Relaxed crystal structures

Cr5B4 (P4/m), relaxed in r2SCAN:
{"group": "P4/m", "cell": {"a": 5.441, "c": 2.867}, "sites": [["Cr", "1a", 0, 0, 0], ["Cr", "4k", 0.1851, 0.3256, 0.5], ["B", "4j", 0.1129, 0.612, 0]]}

Cr5B4 (P-4m2), relaxed in r2SCAN:
{"group": "P-4m2", "cell": {"a": 2.897, "c": 9.352}, "sites": [["Cr", "1a", 0, 0, 0], ["Cr", "2f", 0.5, 0.5, 0.1645], ["Cr", "2g", 0, 0.5, 0.4124], ["B", "2e", 0, 0, 0.2386], ["B", "2g", 0, 0.5, 0.6545]]}

Cr5B4 (Pnma), relaxed in r2SCAN:
{"group": "Pnma", "cell": {"a": 5.412, "b": 10.744, "c": 5.497}, "sites": [["Cr", "4c", 0.3586, 0.25, 0.0037], ["Cr", "8d", 0.0244, 0.0965, 0.1774], ["Cr", "8d", 0.3189, 0.878, 0.1798], ["B", "4c", 0.2428, 0.25, 0.3767], ["B", "4c", 0.973, 0.25, 0.8968], ["B", "8d", 0.1424, 0.9618, 0.4722]]}

Cr5B4 (P-4m2), relaxed in r2SCAN:
{"group": "P-4m2", "cell": {"a": 2.905, "c": 74.237}, "sites": [["Cr", "2g", 0, 0.5, 0.01], ["Cr", "2g", 0.5, 0, 0.0298], ["Cr", "2g", 0, 0.5, 0.0499], ["Cr", "2g", 0.5, 0, 0.0689], ["Cr", "2g", 0, 0.5, 0.0906], ["B", "2g", 0.5, 0, 0.0997], ["B", "2e", 0, 0, 0.1132], ["Cr", "2f", 0.5, 0.5, 0.1216], ["Cr", "2e", 0, 0, 0.1437], ["B", "2f", 0.5, 0.5, 0.152], ["B", "2g", 0.5, 0, 0.1657], ["Cr", "2g", 0, 0.5, 0.1741], ["Cr", "2g", 0.5, 0, 0.1961], ["B", "2g", 0, 0.5, 0.2045], ["B", "2f", 0.5, 0.5, 0.2182], ["Cr", "2e", 0, 0, 0.2266], ["Cr", "2f", 0.5, 0.5, 0.2486], ["B", "2e", 0, 0, 0.257], ["B", "2g", 0, 0.5, 0.2707], ["Cr", "2g", 0.5, 0, 0.2791], ["Cr", "2g", 0, 0.5, 0.3011], ["B", "2g", 0.5, 0, 0.3095], ["B", "2e", 0, 0, 0.3232], ["Cr", "2f", 0.5, 0.5, 0.3315], ["Cr", "2e", 0, 0, 0.3536], ["B", "2f", 0.5, 0.5, 0.362], ["B", "2g", 0.5, 0, 0.3756], ["Cr", "2g", 0, 0.5, 0.384], ["Cr", "2g", 0.5, 0, 0.4061], ["B", "2g", 0, 0.5, 0.4144], ["B", "2f", 0.5, 0.5, 0.4281], ["Cr", "2e", 0, 0, 0.4365], ["Cr", "2f", 0.5, 0.5, 0.4585], ["B", "2e", 0, 0, 0.4669], ["B", "2g", 0, 0.5, 0.4806], ["Cr", "2g", 0.5, 0, 0.489]]}

Cr5B4 (P6/mmm), relaxed in r2SCAN:
{"group": "P6/mmm", "cell": {"a": 7.896, "c": 2.893}, "sites": [["Cr", "1a", 0, 0, 0], ["Cr", "6l", 0.2119, 0.4238, 0], ["Cr", "3g", 0.5, 0, 0.5], ["B", "6k", 0.2223, 0, 0.5], ["B", "2d", "1/3", "2/3", 0.5]]}

Cr5B4 (Cmcm), relaxed in r2SCAN:
{"group": "Cmcm", "cell": {"a": 2.895, "b": 7.749, "c": 14.222}, "sites": [["Cr", "4c", 0, 0.1467, 0.25], ["Cr", "8f", 0, 0.1463, 0.0515], ["Cr", "8f", 0, 0.1481, 0.6536], ["B", "8f", 0, 0.4331, 0.0524], ["B", "8f", 0, 0.4377, 0.6526]]}

Cr5B4 (P-4m2), no spin, relaxed in r2SCAN:
{"group": "P-4m2", "cell": {"a": 2.892, "c": 73.671}, "sites": [["Cr", "2g", 0, 0.5, 0.0096], ["Cr", "2g", 0.5, 0, 0.0283], ["Cr", "2g", 0, 0.5, 0.0477], ["Cr", "2g", 0.5, 0, 0.0656], ["Cr", "2g", 0, 0.5, 0.0867], ["B", "2g", 0.5, 0, 0.0958], ["B", "2e", 0, 0, 0.1094], ["Cr", "2f", 0.5, 0.5, 0.1179], ["Cr", "2e", 0, 0, 0.1402], ["B", "2f", 0.5, 0.5, 0.1486], ["B", "2g", 0.5, 0, 0.1625], ["Cr", "2g", 0, 0.5, 0.171], ["Cr", "2g", 0.5, 0, 0.1932], ["B", "2g", 0, 0.5, 0.2017], ["B", "2f", 0.5, 0.5, 0.2155], ["Cr", "2e", 0, 0, 0.2239], ["Cr", "2f", 0.5, 0.5, 0.2462], ["B", "2e", 0, 0, 0.2546], ["B", "2g", 0, 0.5, 0.2685], ["Cr", "2g", 0.5, 0, 0.2769], ["Cr", "2g", 0, 0.5, 0.2991], ["B", "2g", 0.5, 0, 0.3076], ["B", "2e", 0, 0, 0.3214], ["Cr", "2f", 0.5, 0.5, 0.3299], ["Cr", "2e", 0, 0, 0.3521], ["B", "2f", 0.5, 0.5, 0.3606], ["B", "2g", 0.5, 0, 0.3744], ["Cr", "2g", 0, 0.5, 0.3829], ["Cr", "2g", 0.5, 0, 0.4051], ["B", "2g", 0, 0.5, 0.4136], ["B", "2f", 0.5, 0.5, 0.4274], ["Cr", "2e", 0, 0, 0.4359], ["Cr", "2f", 0.5, 0.5, 0.4581], ["B", "2e", 0, 0, 0.4666], ["B", "2g", 0, 0.5, 0.4804], ["Cr", "2g", 0.5, 0, 0.4889]]}

Cr5B4 (Pmmn), relaxed in r2SCAN:
{"group": "Pmmn", "origin": 2, "cell": {"a": 2.905, "b": 2.906, "c": 37.127}, "sites": [["Cr", "2a", 0.25, 0.25, 0.0203], ["Cr", "2a", 0.25, 0.25, 0.101], ["Cr", "2a", 0.25, 0.25, 0.3121], ["Cr", "2a", 0.25, 0.25, 0.522], ["Cr", "2a", 0.25, 0.25, 0.7317], ["Cr", "2a", 0.25, 0.25, 0.9421], ["Cr", "2b", 0.25, 0.75, 0.1632], ["Cr", "2b", 0.25, 0.75, 0.4171], ["Cr", "2b", 0.25, 0.75, 0.627], ["Cr", "2b", 0.25, 0.75, 0.7926], ["B", "2a", 0.25, 0.25, 0.2514], ["B", "2a", 0.25, 0.25, 0.4612], ["B", "2a", 0.25, 0.25, 0.671], ["B", "2a", 0.25, 0.25, 0.8806], ["B", "2b", 0.25, 0.75, 0.2241], ["B", "2b", 0.25, 0.75, 0.3563], ["B", "2b", 0.25, 0.75, 0.5661], ["B", "2b", 0.25, 0.75, 0.8536]]}
